Relaxed structures from a DFT study of the etch step *WOF + *F → WOF2(g) (the W is an adatom, and takes F from the terrace) on W(110) with 0.9 F per nm² on its terrace

They can include metastable forms and reference structures, such as a clean host or a free molecule. Learned potentials proposed many of the starting structures, and made any amorphous part.

A slab (2 F, 1 O and 65 W atoms), relaxed in r2SCAN+rVV10 with the first 32 atoms held:
68
Lattice="10.9511 0 0 -3.6504 10.3248 0 0 0 22.5" pbc="T T F"
W 0.913 1.291 6
W 3.65 1.291 6
W 6.388 1.291 6
W 9.126 1.291 6
W 0 3.872 6
W 2.738 3.872 6
W 5.475 3.872 6
W 8.213 3.872 6
W -0.913 6.453 6
W 1.825 6.453 6
W 4.563 6.453 6
W 7.301 6.453 6
W -1.825 9.034 6
W 0.913 9.034 6
W 3.65 9.034 6
W 6.388 9.034 6
W 0 0 8.235
W 2.738 0 8.235
W 5.476 0 8.235
W 8.213 0 8.235
W -0.913 2.581 8.235
W 1.825 2.581 8.235
W 4.563 2.581 8.235
W 7.301 2.581 8.235
W -1.825 5.162 8.235
W 0.913 5.162 8.235
W 3.65 5.162 8.235
W 6.388 5.162 8.235
W -2.738 7.744 8.235
W 0 7.744 8.235
W 2.738 7.744 8.235
W 5.475 7.744 8.235
W -0.028 3.857 10.448
W 3.662 9.06 10.443
W 0.913 1.287 10.48
W 3.654 1.292 10.476
W 6.383 1.294 10.477
W 9.127 1.29 10.483
W 2.729 3.871 10.481
W 5.457 3.885 10.492
W 8.21 3.867 10.473
W -0.915 6.448 10.499
W 1.844 6.44 10.469
W 7.316 6.449 10.49
W 4.562 6.463 10.469
W -1.824 9.034 10.483
W 0.92 9.034 10.48
W 6.404 9.028 10.481
W 5.463 0.02 12.645
W -0.92 2.604 12.62
W 1.82 2.568 12.621
W 4.56 2.563 12.642
W 7.3 2.574 12.631
W 6.352 5.144 12.608
W 5.485 7.73 12.613
W -3.638 10.302 12.641
W -0.908 10.32 12.635
W 4.564 10.317 12.616
W -1.809 5.152 12.706
W 0.888 5.159 12.652
W 0.067 7.783 12.654
W 2.751 7.766 12.656
W 8.202 7.754 12.707
W 3.675 5.139 12.863
F -2.247 6.455 14.312
W 1.904 6.392 14.674
O 3.382 5.32 14.824
F 0.741 7.194 15.903

A slab (2 F, 1 O and 65 W atoms), relaxed in r2SCAN+rVV10 with the first 32 atoms held:
68
Lattice="10.9511 0 0 -3.6504 10.3248 0 0 0 22.5" pbc="T T F"
W 0.913 1.291 6
W 3.65 1.291 6
W 6.388 1.291 6
W 9.126 1.291 6
W 0 3.872 6
W 2.738 3.872 6
W 5.475 3.872 6
W 8.213 3.872 6
W -0.913 6.453 6
W 1.825 6.453 6
W 4.563 6.453 6
W 7.301 6.453 6
W -1.825 9.034 6
W 0.913 9.034 6
W 3.65 9.034 6
W 6.388 9.034 6
W 0 0 8.235
W 2.738 0 8.235
W 5.476 0 8.235
W 8.213 0 8.235
W -0.913 2.581 8.235
W 1.825 2.581 8.235
W 4.563 2.581 8.235
W 7.301 2.581 8.235
W -1.825 5.162 8.235
W 0.913 5.162 8.235
W 3.65 5.162 8.235
W 6.388 5.162 8.235
W -2.738 7.744 8.235
W 0 7.744 8.235
W 2.738 7.744 8.235
W 5.475 7.744 8.235
W -0.02 3.853 10.443
W 3.655 9.066 10.448
W 0.924 1.277 10.481
W 3.659 1.278 10.49
W 6.392 1.295 10.474
W 9.127 1.289 10.483
W 2.728 3.87 10.469
W 5.456 3.885 10.492
W 8.208 3.875 10.477
W -0.91 6.446 10.48
W 1.844 6.44 10.469
W 7.301 6.449 10.476
W 4.56 6.462 10.481
W -1.824 9.033 10.484
W 0.916 9.038 10.499
W 6.392 9.035 10.48
W 8.189 0 12.62
W -0.905 2.583 12.616
W 1.841 2.576 12.613
W 4.568 2.621 12.608
W 7.307 2.584 12.631
W 6.405 5.172 12.643
W 9.103 5.167 12.645
W -2.731 7.741 12.635
W 5.486 7.753 12.621
W -3.625 10.32 12.641
W 2.725 0.007 12.707
W 0.896 5.143 12.656
W -0.015 7.668 12.655
W 2.734 7.768 12.652
W 1.84 10.313 12.706
W 3.681 5.147 12.864
F 0.466 10.29 14.312
W 1.906 6.404 14.675
O 3.409 5.365 14.824
F 0.767 7.228 15.913

A slab (2 F, 1 O and 65 W atoms), relaxed in r2SCAN+rVV10 with the first 32 atoms held:
68
Lattice="10.9511 0 0 -3.6504 10.3248 0 0 0 22.5" pbc="T T F"
W 0.913 1.291 6
W 3.65 1.291 6
W 6.388 1.291 6
W 9.126 1.291 6
W 0 3.872 6
W 2.738 3.872 6
W 5.475 3.872 6
W 8.213 3.872 6
W -0.913 6.453 6
W 1.825 6.453 6
W 4.563 6.453 6
W 7.301 6.453 6
W -1.825 9.034 6
W 0.913 9.034 6
W 3.65 9.034 6
W 6.388 9.034 6
W 0 0 8.235
W 2.738 0 8.235
W 5.476 0 8.235
W 8.213 0 8.235
W -0.913 2.581 8.235
W 1.825 2.581 8.235
W 4.563 2.581 8.235
W 7.301 2.581 8.235
W -1.825 5.162 8.235
W 0.913 5.162 8.235
W 3.65 5.162 8.235
W 6.388 5.162 8.235
W -2.738 7.744 8.235
W 0 7.744 8.235
W 2.738 7.744 8.235
W 5.475 7.744 8.235
W -0.012 3.847 10.448
W 3.662 9.06 10.442
W 0.908 1.286 10.477
W 3.648 1.298 10.495
W 6.377 1.303 10.473
W 9.12 1.295 10.481
W 2.735 3.867 10.513
W 5.459 3.881 10.5
W 8.208 3.872 10.474
W -0.905 6.446 10.48
W 1.84 6.443 10.471
W 4.569 6.466 10.47
W 7.308 6.452 10.474
W -1.818 9.028 10.48
W 0.922 9.032 10.47
W 6.394 9.033 10.481
W 5.444 0.006 12.635
W -0.896 2.584 12.619
W 7.277 2.587 12.637
W 6.413 5.173 12.639
W 9.112 5.164 12.644
W -2.729 7.738 12.642
W 5.491 7.748 12.618
W -0.916 10.25 12.61
W 4.551 10.322 12.615
W 7.295 10.324 12.633
W 4.59 2.541 12.706
W 1.785 2.585 12.689
W 0.885 5.155 12.659
W 0.018 7.728 12.684
W 2.738 7.772 12.656
W 3.729 5.221 12.825
F 3.145 2.587 14.28
W 1.927 6.367 14.674
O 3.443 5.343 14.786
F 0.809 7.167 15.947

A molecule (2 F, 1 O and 1 W atoms), relaxed in r2SCAN+rVV10:
4
pbc="F F F"
W 0.011 0.054 -0.022
O -0.259 -1.469 0.61
F 0.259 1.329 1.26
F -0.011 0.086 -1.848

A slab (2 F, 1 O and 65 W atoms), relaxed in r2SCAN+rVV10 with the first 32 atoms held:
68
Lattice="10.9511 0 0 -3.6504 10.3248 0 0 0 22.5" pbc="T T F"
W 0.913 1.291 6
W 3.65 1.291 6
W 6.388 1.291 6
W 9.126 1.291 6
W 0 3.872 6
W 2.738 3.872 6
W 5.475 3.872 6
W 8.213 3.872 6
W -0.913 6.453 6
W 1.825 6.453 6
W 4.563 6.453 6
W 7.301 6.453 6
W -1.825 9.034 6
W 0.913 9.034 6
W 3.65 9.034 6
W 6.388 9.034 6
W 0 0 8.235
W 2.738 0 8.235
W 5.476 0 8.235
W 8.213 0 8.235
W -0.913 2.581 8.235
W 1.825 2.581 8.235
W 4.563 2.581 8.235
W 7.301 2.581 8.235
W -1.825 5.162 8.235
W 0.913 5.162 8.235
W 3.65 5.162 8.235
W 6.388 5.162 8.235
W -2.738 7.744 8.235
W 0 7.744 8.235
W 2.738 7.744 8.235
W 5.475 7.744 8.235
W -0.019 3.847 10.44
W 3.668 9.061 10.438
W 0.918 1.281 10.478
W 3.652 1.289 10.473
W 6.382 1.3 10.474
W 9.125 1.291 10.482
W 2.729 3.868 10.478
W 5.45 3.89 10.497
W 8.203 3.874 10.475
W -0.906 6.445 10.48
W 1.833 6.447 10.482
W 4.563 6.463 10.479
W 7.302 6.452 10.473
W -1.805 9.02 10.491
W 0.923 9.031 10.48
W 6.399 9.032 10.478
W 5.466 0.023 12.634
W -0.911 2.585 12.615
W 1.832 2.559 12.625
W 4.561 2.575 12.642
W 7.294 2.586 12.638
W 0.874 5.12 12.624
W 6.392 5.165 12.642
W 9.101 5.163 12.634
W -2.736 7.741 12.637
W 5.5 7.745 12.625
W 2.765 7.794 12.624
W -3.644 10.321 12.639
W -0.91 10.322 12.637
W 4.561 10.322 12.614
W 0.012 7.733 12.799
W 3.651 5.16 12.914
W 1.866 6.448 14.663
O 3.374 5.351 14.815
F 0.143 7.623 14.871
F 1.752 6.631 16.545

A slab (2 F, 1 O and 65 W atoms), relaxed in r2SCAN+rVV10 with the first 32 atoms held:
68
Lattice="10.9511 0 0 -3.6504 10.3248 0 0 0 22.5" pbc="T T F"
W 0.913 1.291 6
W 3.65 1.291 6
W 6.388 1.291 6
W 9.126 1.291 6
W 0 3.872 6
W 2.738 3.872 6
W 5.475 3.872 6
W 8.213 3.872 6
W -0.913 6.453 6
W 1.825 6.453 6
W 4.563 6.453 6
W 7.301 6.453 6
W -1.825 9.034 6
W 0.913 9.034 6
W 3.65 9.034 6
W 6.388 9.034 6
W 0 0 8.235
W 2.738 0 8.235
W 5.476 0 8.235
W 8.213 0 8.235
W -0.913 2.581 8.235
W 1.825 2.581 8.235
W 4.563 2.581 8.235
W 7.301 2.581 8.235
W -1.825 5.162 8.235
W 0.913 5.162 8.235
W 3.65 5.162 8.235
W 6.388 5.162 8.235
W -2.738 7.744 8.235
W 0 7.744 8.235
W 2.738 7.744 8.235
W 5.475 7.744 8.235
W 2.715 3.843 10.434
W 0.908 1.287 10.483
W 3.653 1.283 10.477
W 6.385 1.295 10.469
W 9.118 1.294 10.481
W -0.015 3.873 10.478
W 5.464 3.878 10.481
W 8.2 3.884 10.483
W 1.83 6.443 10.485
W -0.91 6.454 10.479
W 4.572 6.461 10.485
W 7.297 6.461 10.481
W -1.818 9.032 10.481
W 0.926 9.026 10.483
W 3.651 9.028 10.495
W 6.4 9.05 10.461
W 0.009 0.008 12.627
W 5.474 0.014 12.635
W 8.214 0.055 12.622
W 1.821 2.583 12.613
W 4.564 2.557 12.636
W 7.293 2.584 12.629
W 10.034 2.588 12.641
W 3.608 5.1 12.64
W -1.822 5.175 12.637
W 0.885 5.166 12.643
W 0.035 7.749 12.642
W -2.728 7.754 12.636
W -0.91 10.321 12.646
W 5.539 7.767 12.655
W 6.392 5.16 12.755
W 2.744 7.761 12.757
O 4.044 7.951 14.376
W 4.54 6.173 14.68
F 6.239 5.157 14.932
F 4.053 5.484 16.361

A slab (2 F, 1 O and 65 W atoms), relaxed in r2SCAN+rVV10 with the first 32 atoms held:
68
Lattice="10.9511 0 0 -3.6504 10.3248 0 0 0 22.5" pbc="T T F"
W 0.913 1.291 6
W 3.65 1.291 6
W 6.388 1.291 6
W 9.126 1.291 6
W 0 3.872 6
W 2.738 3.872 6
W 5.475 3.872 6
W 8.213 3.872 6
W -0.913 6.453 6
W 1.825 6.453 6
W 4.563 6.453 6
W 7.301 6.453 6
W -1.825 9.034 6
W 0.913 9.034 6
W 3.65 9.034 6
W 6.388 9.034 6
W 0 0 8.235
W 2.738 0 8.235
W 5.476 0 8.235
W 8.213 0 8.235
W -0.913 2.581 8.235
W 1.825 2.581 8.235
W 4.563 2.581 8.235
W 7.301 2.581 8.235
W -1.825 5.162 8.235
W 0.913 5.162 8.235
W 3.65 5.162 8.235
W 6.388 5.162 8.235
W -2.738 7.744 8.235
W 0 7.744 8.235
W 2.738 7.744 8.235
W 5.475 7.744 8.235
W 3.673 9.063 10.434
W 0.921 1.287 10.482
W 3.654 1.286 10.469
W 6.386 1.299 10.477
W 9.13 1.294 10.483
W -0.011 3.856 10.46
W 2.737 3.877 10.495
W 5.462 3.88 10.483
W 8.207 3.875 10.481
W -0.909 6.445 10.481
W 1.817 6.445 10.484
W 4.558 6.463 10.485
W 7.298 6.452 10.479
W -1.812 9.022 10.483
W 0.924 9.028 10.482
W 6.403 9.033 10.478
W 5.474 0.023 12.637
W 1.825 2.526 12.622
W 4.566 2.566 12.635
W 7.298 2.584 12.646
W 10.029 2.573 12.627
W 6.353 5.157 12.643
W 9.116 5.152 12.636
W 5.503 7.74 12.643
W 8.21 7.731 12.637
W 2.779 7.804 12.641
W -3.646 10.318 12.641
W -0.905 10.322 12.629
W 4.567 10.323 12.614
W 0.849 5.139 12.653
W 3.645 5.145 12.756
W -0.004 7.747 12.754
O 2.341 4.947 14.372
W 1.847 6.726 14.679
F 0.152 7.745 14.933
F 2.339 7.404 16.362
